Relaxed surfaces of Y3SeO3F (R-3m)

Miller indices refer to the conventional cell with roughly a = 3.8 Å, c = 63.7 Å. A slab's termination, or an adsorbate's site, needn't be the most stable one. Unless it was free, the lattice is the bulk crystal's, which may come from another functional.

A (0001) slab (2 F, 6 O, 2 Se and 6 Y atoms), relaxed in r2SCAN+rVV10:
16
Lattice="3.7754 0 0 -1.8877 3.2696 0 0 0 33.9594" pbc="T T F"
F 0 0 7.669
Y 0 2.18 8.736
O 1.888 1.09 9.309
O 0 2.18 10.993
Y 1.888 1.09 11.573
Se 0 0 13.559
Y 0 2.18 15.545
O 1.888 1.09 16.123
O 0 2.18 17.836
Y 1.888 1.09 18.414
Se 0 0 20.4
Y 0 2.18 22.386
O 1.888 1.09 22.966
O 0 2.18 24.65
Y 1.888 1.09 25.223
F 0 0 26.29

A (0001) slab (4 F, 12 O, 4 Se and 12 Y atoms), relaxed in r2SCAN+rVV10 with the first 18 atoms held:
32
Lattice="3.7754 0 0 -1.8877 3.2696 0 0 0 54.7367" pbc="T T F"
O 1.888 1.09 16.122
O 0 2.18 17.837
Y 1.888 1.09 18.416
Se 0 0 20.403
Y 0 2.18 22.391
O 1.888 1.09 22.972
O 0 2.18 24.656
Y 1.888 1.09 25.23
F 0 0 26.309
F 0 2.18 28.427
Y 1.888 1.09 29.506
O 0 0 30.081
O 1.888 1.09 31.764
Y 0 0 32.346
Se 0 2.18 34.333
Y 1.888 1.09 36.321
O 0 0 36.899
O 1.888 1.09 38.615
F 0 0 7.669
Y 0 2.18 8.736
O 1.888 1.09 9.309
O 0 2.18 10.993
Y 1.888 1.09 11.573
Se 0 0 13.559
Y 0 2.18 15.545
Y 0 0 39.191
Se 0 2.18 41.177
Y 1.888 1.09 43.164
O 0 0 43.744
O 1.888 1.09 45.427
Y 0 0 46
F 0 2.18 47.067
